Relaxed crystal structures

SrBiO2I (Cmcm), relaxed in PBE:
{"group": "Cmcm", "cell": {"a": 5.945, "b": 13.905, "c": 5.817}, "sites": [["Sr", "4c", 0, 0.0918, 0.25], ["Bi", "4c", 0, 0.4273, 0.25], ["O", "8e", 0.268, 0, 0], ["I", "4c", 0, 0.7565, 0.25]]}

YBi2O4I (P4/mmm), relaxed in PBE:
{"group": "P4/mmm", "cell": {"a": 3.943, "c": 9.755}, "sites": [["Y", "1a", 0, 0, 0], ["Bi", "2h", 0.5, 0.5, 0.2547], ["O", "4i", 0, 0.5, 0.1412], ["I", "1b", 0, 0, 0.5]]}
